Relaxed point defects in K2Li2SnTe4 (Ibam)

Each is one defect in a periodic cell, named by the atoms that it adds and removes. Nearby atoms may have rearranged, and its site needn't be the most stable one. Unless it was free, the lattice is the bulk crystal's, which may come from another functional.

One Te vacancy (K12Li12Sn6Te23, charge -2), relaxed in r2SCAN+rVV10:
53
Lattice="0 12.6791 0 -9.3914 6.3396 -7.4977 -9.3914 6.3396 7.4977" pbc="T T T"
Te -11.088 11.028 -5.551
Te -10.597 17.633 -5.455
Te -7.741 14.332 -5.434
Sn -8.93 6.765 -3.931
Li -12.516 9.185 -3.775
Li -6.434 9.162 -3.799
Sn -6.325 12.644 -3.785
Sn -12.472 12.671 -3.787
Li -9.356 15.848 -3.756
Li -12.37 16.225 -3.825
Li -6.326 16.107 -3.69
Li -9.619 9.846 -3.581
Te -14.016 11.048 -2.181
Te -4.724 7.952 -2.082
Te -7.728 10.983 -2.071
Te -4.862 14.247 -2.099
Te -11.003 14.295 -2.117
Te -7.975 17.515 -2.068
Te -10.799 7.981 -2.049
Te -14.025 17.47 -2.023
K -1.756 1.359 -0.173
K -17.192 23.93 -0.178
K -1.566 7.964 -0.052
K -14.081 14.167 -0.145
K -17.259 17.793 -0.053
K -4.928 4.834 0.003
K -4.534 11.119 -0.038
K -7.882 14.008 -0.03
K -10.96 17.654 -0.009
K -13.901 20.519 0.044
K -7.853 7.669 0.14
K -10.936 11.019 0.103
Te -8.038 16.973 1.721
Te -14.133 11.099 2.012
Te -11.14 14.236 2.03
Te -4.738 14.177 1.965
Te -14.359 17.278 2.023
Te -10.806 7.956 2.14
Te -4.63 8.022 2.179
Te -7.686 10.904 2.227
Li -6.289 16.025 3.523
Li -12.559 9.29 3.688
Sn -6.158 12.632 3.746
Sn -12.636 12.677 3.724
Li -9.403 15.606 3.689
Sn -8.941 6.315 3.79
Li -12.546 16.077 3.751
Li -9.401 9.575 4.031
Li -6.326 9.209 4.165
Te -7.608 14.32 5.398
Te -10.799 17.335 5.39
Te -11.217 11.105 5.474
Te -7.986 8.322 6.216

One Sn vacancy (K12Li12Sn5Te24, charge -4), relaxed in r2SCAN+rVV10:
53
Lattice="0 12.6791 0 -9.3914 6.3396 -7.4977 -9.3914 6.3396 7.4977" pbc="T T T"
Te -7.881 8.223 -5.631
Te -10.891 17.129 -5.634
Te -11.181 11.069 -5.395
Te -7.618 14.293 -5.386
Li -6.217 9.333 -3.938
Li -12.56 16.029 -3.943
Li -9.393 9.495 -3.757
Sn -12.703 12.683 -3.752
Sn -6.088 12.68 -3.751
Li -9.393 15.864 -3.744
Li -12.561 9.338 -3.557
Li -6.221 16.026 -3.564
Te -4.559 7.999 -2.114
Te -7.614 11.063 -2.115
Te -11.182 14.297 -2.107
Te -14.204 17.368 -2.112
Te -14.243 11.176 -2.029
Te -4.551 14.186 -2.02
Te -10.894 8.232 -1.869
Te -7.883 17.133 -1.868
K -7.841 7.618 -0.427
K -10.932 17.745 -0.419
K -4.86 4.761 -0.071
K -10.984 11.241 -0.108
K -7.8 14.121 -0.095
K -13.913 20.598 -0.062
K -1.594 7.781 0.101
K -4.521 11.107 0.062
K -14.249 14.256 0.068
K -17.192 17.579 0.093
K -1.543 1.279 0.418
K -17.229 24.078 0.422
Te -10.727 7.981 1.949
Te -4.852 7.85 2.025
Te -7.707 11.059 2.035
Te -11.049 14.3 2.044
Te -8.066 17.382 1.952
Te -13.942 17.514 2.016
Te -13.955 11.023 2.112
Te -4.814 14.337 2.112
Li -12.415 9.236 3.699
Li -9.386 9.679 3.736
Sn -12.484 12.679 3.749
Li -6.366 16.124 3.685
Sn -9.401 19.02 3.748
Li -6.365 9.238 3.813
Sn -6.281 12.683 3.751
Li -9.385 15.683 3.76
Li -12.414 16.126 3.796
Te -8.068 7.979 5.544
Te -11.05 11.057 5.455
Te -7.71 14.304 5.466
Te -10.725 17.379 5.547

One Sn vacancy (K12Li12Sn5Te24, charge -3, atomic moments summing to 0.5 μB), relaxed in r2SCAN+rVV10:
53
Lattice="0 12.6791 0 -9.3914 6.3396 -7.4977 -9.3914 6.3396 7.4977" pbc="T T T"
Te -7.981 8.168 -5.596
Te -10.79 17.178 -5.572
Te -11.191 11.081 -5.419
Te -7.613 14.29 -5.398
Li -6.249 9.306 -3.929
Li -12.532 16.057 -3.915
Li -9.398 9.641 -3.768
Sn -12.684 12.682 -3.75
Sn -6.108 12.68 -3.75
Li -9.397 15.719 -3.734
Li -12.531 9.309 -3.583
Li -6.253 16.052 -3.573
Te -4.562 7.995 -2.114
Te -7.611 11.065 -2.104
Te -11.188 14.285 -2.081
Te -14.203 17.384 -2.102
Te -14.181 11.125 -2.034
Te -4.62 14.224 -2.011
Te -10.793 8.188 -1.925
Te -7.982 17.191 -1.906
K -7.811 7.654 -0.335
K -10.969 17.725 -0.327
K -4.858 4.809 -0.09
K -10.957 11.222 -0.093
K -7.831 14.13 -0.09
K -13.913 20.561 -0.081
K -1.566 7.799 0.09
K -4.522 11.142 0.08
K -14.248 14.211 0.086
K -17.223 17.571 0.088
K -1.581 1.298 0.325
K -17.2 24.044 0.329
Te -4.793 7.896 2.032
Te -10.757 7.959 1.977
Te -7.711 11.055 2.031
Te -11.051 14.302 2.036
Te -8.019 17.393 1.961
Te -14.005 17.481 2.011
Te -13.958 11.026 2.114
Te -4.81 14.321 2.104
Sn -9.378 6.341 3.747
Li -12.438 9.247 3.722
Li -9.385 9.686 3.743
Sn -12.475 12.678 3.75
Sn -6.292 12.683 3.75
Li -6.34 16.099 3.694
Li -6.34 9.264 3.804
Li -9.384 15.675 3.751
Li -12.436 16.112 3.773
Te -8.022 7.968 5.533
Te -11.05 11.054 5.463
Te -7.713 14.309 5.466
Te -10.756 17.402 5.516

One interstitial Te atom (K12Li12Sn6Te25, charge -2), relaxed in r2SCAN+rVV10:
55
Lattice="0 12.6791 0 -9.3914 6.3396 -7.4977 -9.3914 6.3396 7.4977" pbc="T T T"
Te -7.824 7.971 -5.595
Te -10.973 11.208 -5.563
Te -10.723 17.397 -5.496
Te -7.696 14.397 -5.39
Li -9.224 9.875 -3.99
Sn -9.251 6.385 -3.852
Li -12.53 9.322 -3.936
Li -6.217 9.328 -3.841
Sn -12.412 12.748 -3.779
Sn -6.196 12.706 -3.812
Li -9.369 15.694 -3.679
Li -6.264 16.088 -3.662
Li -12.537 16.18 -3.587
Te -10.624 8.19 -2.26
Te -4.578 7.982 -2.094
Te -13.865 11.092 -2.108
Te -7.606 11.071 -2.134
Te -12.904 18.544 -2.09
Te -10.981 14.297 -2.009
Te -4.817 14.297 -2.047
Te -7.945 17.482 -1.996
Te -14.796 16.41 -1.852
K -17.202 23.921 -0.198
K -1.4 7.902 -0.111
K -4.701 4.95 -0.04
K -7.823 7.816 0.006
K -10.83 11.164 -0.04
K -7.869 14.07 0.004
K -17.339 17.761 -0.01
K -1.695 1.524 0.051
K -4.681 11.339 0.11
K -13.978 13.906 0.167
K -14.142 20.693 0.175
K -10.931 17.367 0.297
Te -7.814 10.886 1.723
Te -4.89 14.648 1.78
Te -4.423 7.977 1.93
Te -14.247 17.42 1.924
Te -11.001 7.902 1.957
Te -13.968 11.042 2.103
Te -11 14.265 2.099
Te -7.95 17.419 2.112
Li -6.452 9.131 3.352
Li -9.425 9.737 3.529
Sn -6.127 12.655 3.709
Li -12.58 16.07 3.652
Sn -9.565 19 3.699
Li -12.523 9.26 3.761
Sn -12.491 12.671 3.774
Li -6.236 16.05 3.763
Li -9.355 15.636 3.856
Te -8.104 7.94 5.328
Te -11.018 11.028 5.397
Te -11.025 17.409 5.413
Te -7.65 14.461 5.559

One interstitial Te atom (K12Li12Sn6Te25, charge -1, atomic moments summing to 0.6 μB), loosely relaxed in r2SCAN+rVV10:
55
Lattice="0 12.6791 0 -9.3914 6.3396 -7.4977 -9.3914 6.3396 7.4977" pbc="T T T"
Te -7.832 7.973 -5.602
Te -11.032 11.182 -5.556
Te -10.74 17.387 -5.495
Te -7.728 14.381 -5.378
Li -9.258 9.855 -4.004
Sn -9.253 6.375 -3.865
Li -12.515 9.343 -3.923
Li -6.229 9.313 -3.831
Sn -6.223 12.705 -3.786
Sn -12.443 12.75 -3.771
Li -9.392 15.696 -3.674
Li -6.267 16.099 -3.676
Li -12.566 16.192 -3.597
Te -10.625 8.169 -2.246
Te -4.58 7.98 -2.089
Te -13.878 11.087 -2.098
Te -7.661 11.053 -2.132
Te -4.796 14.303 -2.068
Te -12.966 18.62 -2.144
Te -11.027 14.321 -2.005
Te -7.949 17.482 -2.003
Te -14.885 16.49 -1.879
K -17.176 23.918 -0.174
K -1.429 7.873 -0.112
K -1.661 1.491 0.027
K -4.723 4.909 -0.032
K -7.775 7.833 -0.002
K -10.828 11.204 -0.019
K -4.634 11.299 0.024
K -7.864 14.117 -0.043
K -14.009 13.949 0.145
K -17.376 17.725 0.076
K -10.94 17.406 0.247
K -14.125 20.696 0.241
Te -7.708 11.019 1.846
Te -4.882 14.528 1.846
Te -10.912 7.942 1.938
Te -4.43 7.975 1.919
Te -14.244 17.433 1.958
Te -13.971 11.058 2.09
Te -11.013 14.266 2.086
Te -7.939 17.391 2.076
Li -6.431 9.08 3.359
Li -9.394 9.762 3.579
Li -12.503 9.27 3.735
Sn -6.127 12.676 3.731
Li -12.566 16.068 3.667
Sn -9.521 18.988 3.68
Sn -12.5 12.676 3.77
Li -9.341 15.606 3.819
Li -6.226 16.065 3.754
Te -8.078 7.93 5.323
Te -11.031 11.036 5.402
Te -10.949 17.382 5.408
Te -7.615 14.362 5.519

One interstitial K atom (K13Li12Sn6Te24, charge +1), relaxed in r2SCAN+rVV10:
55
Lattice="0 12.6791 0 -9.3914 6.3396 -7.4977 -9.3914 6.3396 7.4977" pbc="T T T"
Te -7.848 7.968 -5.611
Te -11.125 11.07 -5.559
Te -10.491 17.246 -5.52
Te -7.694 14.292 -5.432
Li -9.318 9.772 -3.955
K -12.524 19.016 -3.869
Sn -9.054 6.318 -3.799
Li -6.219 9.296 -3.842
Li -12.536 9.492 -3.799
Sn -12.523 12.679 -3.795
Sn -6.203 12.664 -3.801
Li -12.502 15.865 -3.795
Li -6.214 16.037 -3.765
Li -9.3 15.544 -3.628
Te -7.7 11.038 -2.164
Te -10.527 8.048 -2.092
Te -4.586 7.956 -2.11
Te -4.79 14.277 -2.066
Te -14.51 17.32 -2.085
Te -13.925 11.074 -2.033
Te -11.124 14.278 -2.024
Te -7.829 17.368 -1.987
K -1.588 1.485 -0.176
K -4.683 11.195 -0.183
K -7.966 14.096 -0.158
K -17.086 23.942 -0.165
K -4.73 4.884 -0.101
K -1.531 7.802 -0.098
K -10.915 11.208 -0.001
K -14.125 14.14 0.005
K -17.35 17.593 0.043
K -7.702 7.766 0.05
K -10.978 17.552 0.057
K -14.075 20.488 0.062
Te -7.796 11.052 1.882
Te -10.89 7.962 1.968
Te -4.537 7.956 1.95
Te -13.979 11.061 2.009
Te -11.054 14.294 2.016
Te -5.158 14.451 1.978
Te -14.175 17.398 1.961
Te -7.973 17.403 2.061
Li -6.339 9.253 3.561
Li -9.432 9.72 3.643
Li -12.528 9.295 3.713
Sn -12.52 12.679 3.698
Sn -6.595 12.703 3.701
Li -9.439 15.663 3.743
Li -12.523 16.064 3.695
Sn -9.462 19.034 3.699
Li -6.359 16.155 3.856
Te -7.966 7.981 5.339
Te -11.053 11.065 5.381
Te -10.882 17.422 5.427
Te -7.818 14.337 5.518

One interstitial Sn atom (K12Li12Sn7Te24, charge +4), loosely relaxed in r2SCAN+rVV10:
55
Lattice="0 12.6791 0 -9.3914 6.3396 -7.4977 -9.3914 6.3396 7.4977" pbc="T T T"
Te -7.916 7.96 -5.644
Te -11.176 11.052 -5.548
Te -7.869 14.406 -5.403
Te -10.825 17.502 -5.364
Li -9.406 9.758 -4.001
Sn -8.903 6.34 -3.755
Li -6.268 9.288 -3.817
Sn -12.523 12.679 -3.751
Sn -6.432 12.679 -3.755
Li -12.522 15.803 -3.768
Sn -12.529 19.021 -3.753
Li -12.524 9.558 -3.741
Li -6.266 16.069 -3.692
Li -9.403 15.596 -3.506
Te -14.228 17.479 -2.168
Te -10.819 7.862 -2.144
Te -4.605 7.979 -2.106
Te -7.87 10.954 -2.106
Te -4.944 14.237 -2.003
Te -11.176 14.31 -1.957
Te -13.873 11.065 -1.948
Te -7.914 17.389 -1.863
K -1.592 1.562 -0.296
K -4.683 11.114 -0.298
K -4.685 4.91 -0.133
K -1.576 7.774 -0.128
K -8.067 14.055 -0.13
K -16.983 23.968 -0.127
K -7.595 7.728 0.122
K -10.964 11.246 0.121
K -14.075 14.109 0.129
K -17.455 17.64 0.125
K -10.98 17.457 0.291
K -14.069 20.585 0.29
Te -4.485 7.951 1.943
Te -7.735 11.054 1.859
Te -10.721 7.904 2.015
Te -14.33 17.461 1.996
Te -13.993 11.035 2.098
Te -11.04 14.309 2.094
Te -7.795 17.296 2.084
Te -4.838 14.224 2.158
Li -6.259 9.24 3.497
Sn -9.226 6.339 3.748
Li -9.381 9.735 3.692
Sn -12.518 12.677 3.747
Sn -6.746 12.682 3.747
Li -12.528 16.14 3.728
Li -12.528 9.215 3.764
Li -9.381 15.623 3.802
Li -6.256 16.117 3.993
Te -7.795 8.062 5.408
Te -11.042 11.046 5.399
Te -10.724 17.454 5.48
Te -7.733 14.306 5.637

One interstitial Sn atom (K12Li12Sn7Te24, charge +2), loosely relaxed in r2SCAN+rVV10:
55
Lattice="0 12.6791 0 -9.3914 6.3396 -7.4977 -9.3914 6.3396 7.4977" pbc="T T T"
Te -7.853 7.981 -5.577
Te -11.137 11.063 -5.524
Te -7.768 14.351 -5.403
Te -10.631 17.36 -5.441
Li -9.342 9.779 -3.945
Li -6.239 9.303 -3.783
Li -12.519 9.474 -3.758
Sn -12.522 12.677 -3.752
Sn -6.306 12.683 -3.755
Li -12.516 15.886 -3.753
Sn -12.518 19.023 -3.751
Sn -9.007 6.34 -3.749
Li -6.238 16.06 -3.725
Li -9.342 15.578 -3.564
Te -10.623 8.008 -2.062
Te -4.59 7.966 -2.075
Te -7.77 11.015 -2.11
Te -14.403 17.361 -2.063
Te -13.908 11.056 -1.993
Te -11.141 14.293 -1.984
Te -4.858 14.274 -2.012
Te -7.857 17.375 -1.929
K -1.59 1.514 -0.176
K -4.68 11.167 -0.187
K -4.714 4.897 -0.084
K -1.546 7.79 -0.079
K -7.991 14.083 -0.096
K -17.074 23.956 -0.109
K -7.684 7.737 0.107
K -10.935 11.23 0.069
K -14.105 14.118 0.075
K -17.378 17.613 0.089
K -10.976 17.505 0.17
K -14.063 20.535 0.177
Te -7.783 11.036 1.908
Te -10.835 7.93 2.028
Te -4.517 7.959 1.988
Te -5.02 14.332 2.049
Te -14.248 17.428 2.002
Te -13.976 11.051 2.064
Te -11.053 14.302 2.076
Te -7.899 17.356 2.102
Li -6.317 9.235 3.572
Li -9.414 9.715 3.702
Sn -12.519 12.678 3.747
Sn -6.637 12.677 3.743
Li -12.532 16.101 3.729
Sn -9.371 6.338 3.751
Li -12.531 9.26 3.763
Li -9.413 15.641 3.797
Li -6.313 16.117 3.919
Te -7.898 8.002 5.399
Te -11.053 11.056 5.42
Te -10.838 17.425 5.472
Te -7.775 14.315 5.582

One interstitial Sn atom (K12Li12Sn7Te24, charge +3, atomic moments summing to 0.6 μB), relaxed in r2SCAN+rVV10:
55
Lattice="0 12.6791 0 -9.3914 6.3396 -7.4977 -9.3914 6.3396 7.4977" pbc="T T T"
Te -7.886 7.963 -5.612
Te -11.165 11.06 -5.536
Te -7.832 14.381 -5.394
Te -10.734 17.429 -5.397
Li -9.385 9.758 -3.984
Sn -8.969 6.339 -3.752
Li -6.26 9.291 -3.806
Sn -12.526 12.679 -3.751
Sn -6.382 12.68 -3.754
Li -12.522 15.838 -3.765
Sn -12.523 19.02 -3.753
Li -12.523 9.521 -3.743
Li -6.26 16.066 -3.7
Li -9.385 15.598 -3.525
Te -10.731 7.937 -2.11
Te -4.597 7.972 -2.095
Te -7.832 10.979 -2.114
Te -14.311 17.418 -2.127
Te -13.885 11.067 -1.96
Te -4.908 14.25 -2.01
Te -11.164 14.3 -1.968
Te -7.886 17.389 -1.894
K -4.681 11.138 -0.255
K -1.585 1.539 -0.25
K -4.697 4.904 -0.12
K -1.565 7.775 -0.113
K -8.027 14.071 -0.114
K -17.033 23.962 -0.117
K -7.643 7.732 0.108
K -10.953 11.245 0.106
K -14.086 14.112 0.114
K -17.416 17.625 0.107
K -10.974 17.481 0.245
K -14.067 20.56 0.245
Te -7.754 11.059 1.876
Te -10.772 7.916 2.025
Te -4.496 7.948 1.955
Te -14.294 17.447 2.005
Te -13.986 11.043 2.091
Te -11.046 14.305 2.092
Te -4.919 14.284 2.117
Te -7.832 17.322 2.103
Li -6.276 9.249 3.514
Sn -9.286 6.34 3.747
Li -9.388 9.732 3.687
Sn -12.52 12.677 3.747
Sn -6.683 12.682 3.746
Li -12.53 16.129 3.73
Li -12.53 9.226 3.763
Li -9.387 15.626 3.806
Li -6.275 16.11 3.977
Te -7.831 8.038 5.389
Te -11.047 11.049 5.401
Te -10.773 17.444 5.466
Te -7.75 14.301 5.619

One interstitial Sn atom (K12Li12Sn7Te24, charge +1, atomic moments summing to 0.6 μB), relaxed in r2SCAN+rVV10:
55
Lattice="0 12.6791 0 -9.3914 6.3396 -7.4977 -9.3914 6.3396 7.4977" pbc="T T T"
Te -7.841 8.047 -5.651
Te -11.118 11.087 -5.519
Te -7.749 14.356 -5.379
Te -10.691 17.335 -5.444
Li -9.341 9.749 -3.948
Sn -8.961 6.342 -3.75
Li -6.235 9.308 -3.825
Li -12.521 9.483 -3.758
Sn -12.528 12.677 -3.753
Sn -6.279 12.682 -3.755
Li -12.521 15.875 -3.75
Sn -12.517 19.023 -3.751
Li -6.236 16.055 -3.681
Li -9.341 15.61 -3.557
Te -10.686 8.031 -2.055
Te -4.599 7.97 -2.084
Te -7.753 11.011 -2.131
Te -14.35 17.344 -2.053
Te -13.94 11.078 -2
Te -11.119 14.269 -1.986
Te -4.816 14.25 -2.008
Te -7.842 17.313 -1.852
K -1.584 1.514 -0.127
K -4.717 4.872 -0.071
K -1.55 7.809 -0.063
K -4.678 11.165 -0.137
K -7.958 14.075 -0.091
K -17.101 23.968 -0.098
K -7.711 7.723 0.096
K -10.94 11.211 0.053
K -14.108 14.144 0.063
K -10.972 17.506 0.121
K -17.347 17.62 0.082
K -14.065 20.535 0.129
Te -7.799 10.987 1.842
Te -10.863 7.907 2.018
Te -4.548 7.937 1.991
Te -4.962 14.354 2.039
Te -14.204 17.454 1.999
Te -13.986 11.045 2.074
Te -11.044 14.306 2.082
Te -7.918 17.345 2.119
Li -6.32 9.271 3.568
Li -9.416 9.713 3.66
Sn -12.52 12.677 3.746
Sn -6.676 12.679 3.744
Li -12.528 16.105 3.732
Sn -9.392 19.016 3.748
Li -12.527 9.253 3.759
Li -9.415 15.641 3.835
Li -6.319 16.082 3.922
Te -7.916 8.01 5.375
Te -11.044 11.05 5.411
Te -10.863 17.447 5.477
Te -7.795 14.367 5.65

Te in place of one K atom (K11Li12Sn6Te25, charge +1), relaxed in r2SCAN+rVV10:
54
Lattice="0 12.6791 0 -9.3914 6.3396 -7.4977 -9.3914 6.3396 7.4977" pbc="T T T"
Te -7.999 7.936 -5.513
Te -11.127 11.054 -5.467
Te -7.751 14.239 -5.495
Te -10.86 17.351 -5.471
Li -6.343 9.197 -3.775
Li -9.396 9.726 -3.831
Sn -12.585 12.625 -3.766
Li -12.519 15.941 -3.845
Li -6.183 16.073 -3.784
Sn -9.357 18.971 -3.795
Li -12.486 9.276 -3.703
Sn -6.278 12.646 -3.718
Li -9.511 15.588 -3.716
Te -10.745 7.925 -2.051
Te -4.629 7.952 -2.058
Te -7.722 11.028 -2.066
Te -4.794 14.273 -2.101
Te -7.943 17.285 -2.11
Te -13.998 11.038 -2.006
Te -11.189 14.284 -2.031
Te -14.246 17.413 -2.026
K -1.609 1.52 -0.021
K -4.782 4.864 -0.028
K -7.741 7.713 -0.02
K -1.536 7.673 0.011
K -4.612 11.196 -0.011
K -10.878 11.263 -0.004
K -14.252 14.097 -0.018
K -7.901 14.134 -0.026
K -10.958 17.542 -0.015
Te -16.154 18.55 -0.026
K -13.662 20.763 0.015
K -17.194 23.921 -0.021
Te -4.644 7.928 2.049
Te -10.745 7.961 2.03
Te -7.712 11.05 2.023
Te -13.981 11.065 1.989
Te -11.172 14.306 2.019
Te -14.252 17.36 1.958
Te -4.797 14.306 2.066
Te -7.947 17.309 2.057
Li -6.336 9.237 3.748
Li -12.477 9.304 3.707
Sn -12.572 12.654 3.75
Sn -6.298 12.694 3.676
Li -9.501 15.622 3.69
Li -6.193 16.105 3.73
Sn -9.342 6.322 3.754
Li -9.382 9.764 3.802
Li -12.512 15.967 3.812
Te -11.111 11.08 5.449
Te -10.852 17.379 5.417
Te -7.994 7.968 5.486
Te -7.766 14.259 5.491

Te in place of one K atom (K11Li12Sn6Te25, charge -1), relaxed in r2SCAN+rVV10:
54
Lattice="0 12.6791 0 -9.3914 6.3396 -7.4977 -9.3914 6.3396 7.4977" pbc="T T T"
Te -10.757 17.323 -5.573
Te -7.707 14.417 -5.475
Te -7.965 8.016 -5.362
Te -11.105 11.067 -5.429
Li -12.455 15.979 -3.994
Sn -12.613 12.639 -3.768
Li -12.547 9.264 -3.748
Li -6.312 9.305 -3.652
Li -9.441 9.715 -3.722
Sn -6.366 12.814 -3.727
Li -9.422 15.614 -3.734
Li -6.308 16.125 -3.683
Sn -9.336 18.91 -3.715
Te -13.887 17.516 -2.348
Te -11.153 14.282 -2.08
Te -4.782 14.299 -2.053
Te -10.864 7.923 -2.043
Te -4.574 7.982 -2.025
Te -14.041 11.03 -2.034
Te -7.722 11.103 -2.046
Te -8.036 17.221 -1.881
K -14.185 14.126 -0.078
K -14.128 20.477 -0.129
K -4.786 4.857 -0.016
K -1.352 7.647 0.029
K -7.824 7.78 -0.044
K -10.951 11.175 -0.038
K -7.925 14.126 0.032
K -11.029 17.583 -0.034
K -17.184 23.977 -0.031
K -1.58 1.523 0.095
K -4.594 11.228 0.061
Te -16.411 16.914 0.509
Te -4.667 7.905 2.008
Te -10.866 7.992 2.03
Te -14.037 11.078 2.043
Te -7.7 11.079 2.027
Te -11.133 14.313 2.007
Te -4.874 14.39 1.977
Te -8.007 17.449 2.027
Te -14.194 17.552 2.003
Li -12.548 9.321 3.721
Sn -12.561 12.673 3.734
Sn -6.243 12.728 3.727
Li -9.417 15.67 3.708
Li -6.324 16.103 3.712
Sn -9.389 6.412 3.76
Li -6.215 9.358 3.776
Li -9.39 9.791 3.757
Li -12.521 15.972 3.764
Te -11.116 11.081 5.436
Te -7.732 14.334 5.402
Te -10.897 17.435 5.397
Te -7.971 8.027 5.477

Te in place of one K atom (K11Li12Sn6Te25, charge -3), loosely relaxed in r2SCAN+rVV10:
54
Lattice="0 12.6791 0 -9.3914 6.3396 -7.4977 -9.3914 6.3396 7.4977" pbc="T T T"
Te -8.051 8.279 -5.555
Te -10.695 17.351 -5.501
Te -11.067 11.189 -5.438
Te -7.662 14.344 -5.416
Li -12.456 16.036 -3.928
Li -6.256 9.363 -3.792
Sn -6.207 12.687 -3.792
Sn -9.117 6.282 -3.736
Li -12.5 9.302 -3.725
Li -9.435 9.787 -3.693
Sn -12.651 12.655 -3.739
Li -9.413 15.586 -3.701
Li -6.304 16.044 -3.632
Te -13.981 17.424 -2.19
Te -10.803 7.929 -2.077
Te -14.129 11.035 -2.052
Te -4.69 7.942 -2.03
Te -7.671 11.108 -2.04
Te -11.211 14.296 -2.036
Te -4.756 14.273 -2.032
Te -8.019 17.144 -1.853
K -1.589 1.582 0.002
K -4.781 4.836 -0.008
K -7.843 7.697 -0.004
K -1.313 7.749 -0.012
K -11.05 11.12 -0.005
K -4.49 11.179 -0.01
K -7.87 14.087 -0.003
K -14.385 14.502 -0.004
Te -17.493 16.918 -0.001
K -11.023 17.602 0.004
K -14.103 20.322 0.001
K -17.148 24.079 -0.008
Te -8.014 17.15 1.852
Te -4.7 7.945 2.031
Te -7.649 11.116 2.021
Te -11.203 14.302 2.016
Te -4.741 14.277 2.03
Te -10.8 7.926 2.069
Te -14.138 11.05 2.057
Te -13.98 17.413 2.198
Li -6.299 16.05 3.63
Sn -9.094 6.3 3.729
Li -12.508 9.296 3.722
Li -9.429 9.796 3.662
Sn -12.653 12.672 3.718
Li -9.403 15.593 3.689
Li -6.254 9.373 3.789
Sn -6.194 12.693 3.783
Li -12.447 16.043 3.934
Te -11.079 11.194 5.396
Te -7.657 14.344 5.402
Te -10.681 17.372 5.481
Te -8.057 8.312 5.555

Te in place of one K atom (K11Li12Sn6Te25, charge +2, atomic moments summing to 0.6 μB), relaxed in r2SCAN+rVV10:
54
Lattice="0 12.6791 0 -9.3914 6.3396 -7.4977 -9.3914 6.3396 7.4977" pbc="T T T"
Te -7.99 7.946 -5.525
Te -11.143 11.057 -5.482
Te -7.721 14.194 -5.505
Te -10.858 17.361 -5.466
Li -6.369 9.189 -3.761
Li -9.399 9.73 -3.843
Sn -12.582 12.629 -3.766
Li -12.5 15.95 -3.83
Li -6.171 16.077 -3.781
Sn -9.353 18.984 -3.803
Li -12.49 9.283 -3.703
Sn -6.286 12.626 -3.659
Li -9.5 15.621 -3.724
Te -10.737 7.933 -2.061
Te -4.621 7.978 -2.071
Te -4.793 14.275 -2.097
Te -7.934 17.293 -2.123
Te -7.738 10.999 -2.048
Te -14.007 11.057 -2.008
Te -11.158 14.273 -2.045
Te -14.259 17.443 -2.007
K -1.613 1.505 -0.015
K -4.802 4.858 -0.022
K -7.741 7.704 -0.017
K -1.565 7.717 0.002
K -4.606 11.194 -0.011
K -10.882 11.257 -0.011
K -14.241 14.079 -0.02
K -7.906 14.136 -0.022
K -10.928 17.538 -0.013
Te -16.213 18.499 -0.026
K -13.633 20.801 -0.004
K -17.21 23.949 -0.025
Te -14.274 17.395 1.948
Te -10.751 7.952 2.03
Te -7.731 11.02 2.017
Te -13.974 11.068 1.996
Te -11.139 14.286 2.028
Te -4.638 7.954 2.06
Te -4.79 14.292 2.065
Te -7.94 17.316 2.065
Sn -6.306 12.673 3.628
Li -12.474 9.292 3.709
Li -9.493 15.649 3.686
Li -6.181 16.105 3.721
Sn -9.35 6.324 3.756
Li -6.368 9.217 3.75
Li -9.401 9.753 3.809
Sn -12.562 12.653 3.758
Li -12.491 15.967 3.792
Te -10.855 17.375 5.413
Te -8.009 7.965 5.495
Te -11.125 11.075 5.474
Te -7.729 14.227 5.504

Te in place of one K atom (K11Li12Sn6Te25, charge -2, atomic moments summing to 0.6 μB), loosely relaxed in r2SCAN+rVV10:
54
Lattice="0 12.6791 0 -9.3914 6.3396 -7.4977 -9.3914 6.3396 7.4977" pbc="T T T"
Te -7.991 8.159 -5.494
Te -10.786 17.358 -5.503
Te -11.106 11.103 -5.428
Te -7.701 14.373 -5.414
Li -12.474 16.012 -3.904
Li -6.249 9.364 -3.752
Sn -12.62 12.66 -3.754
Sn -6.252 12.722 -3.768
Sn -9.285 6.317 -3.735
Li -12.538 9.299 -3.73
Li -9.429 9.758 -3.714
Li -9.428 15.643 -3.711
Li -6.321 16.096 -3.65
Te -13.961 17.5 -2.21
Te -4.639 7.936 -2.036
Te -10.862 7.97 -2.044
Te -14.085 11.056 -2.047
Te -7.692 11.1 -2.036
Te -11.163 14.283 -2.048
Te -4.797 14.309 -2.019
Te -8.043 17.256 -1.884
K -1.562 1.53 -0.011
K -4.79 4.844 -0.005
K -1.324 7.667 -0.004
K -7.851 7.759 -0.01
K -10.98 11.15 -0.009
K -4.562 11.213 -0.002
K -7.912 14.11 -0.002
K -14.228 14.245 0.012
Te -16.951 16.736 -0.021
K -11.071 17.611 0.01
K -14.119 20.414 0.002
K -17.193 24.008 0.001
Te -8.035 17.273 1.891
Te -4.661 7.937 2.013
Te -10.845 7.969 2.043
Te -14.073 11.054 2.05
Te -7.672 11.115 2.027
Te -11.141 14.293 2.047
Te -4.797 14.34 2.006
Te -14.033 17.468 2.168
Sn -9.274 6.329 3.729
Li -12.535 9.286 3.731
Li -6.214 9.395 3.743
Li -9.395 9.762 3.7
Sn -12.596 12.657 3.739
Li -9.408 15.641 3.723
Li -6.317 16.098 3.652
Sn -6.22 12.734 3.759
Li -12.482 16.036 3.872
Te -11.089 11.097 5.411
Te -7.683 14.364 5.417
Te -7.93 8.147 5.471
Te -10.781 17.384 5.484
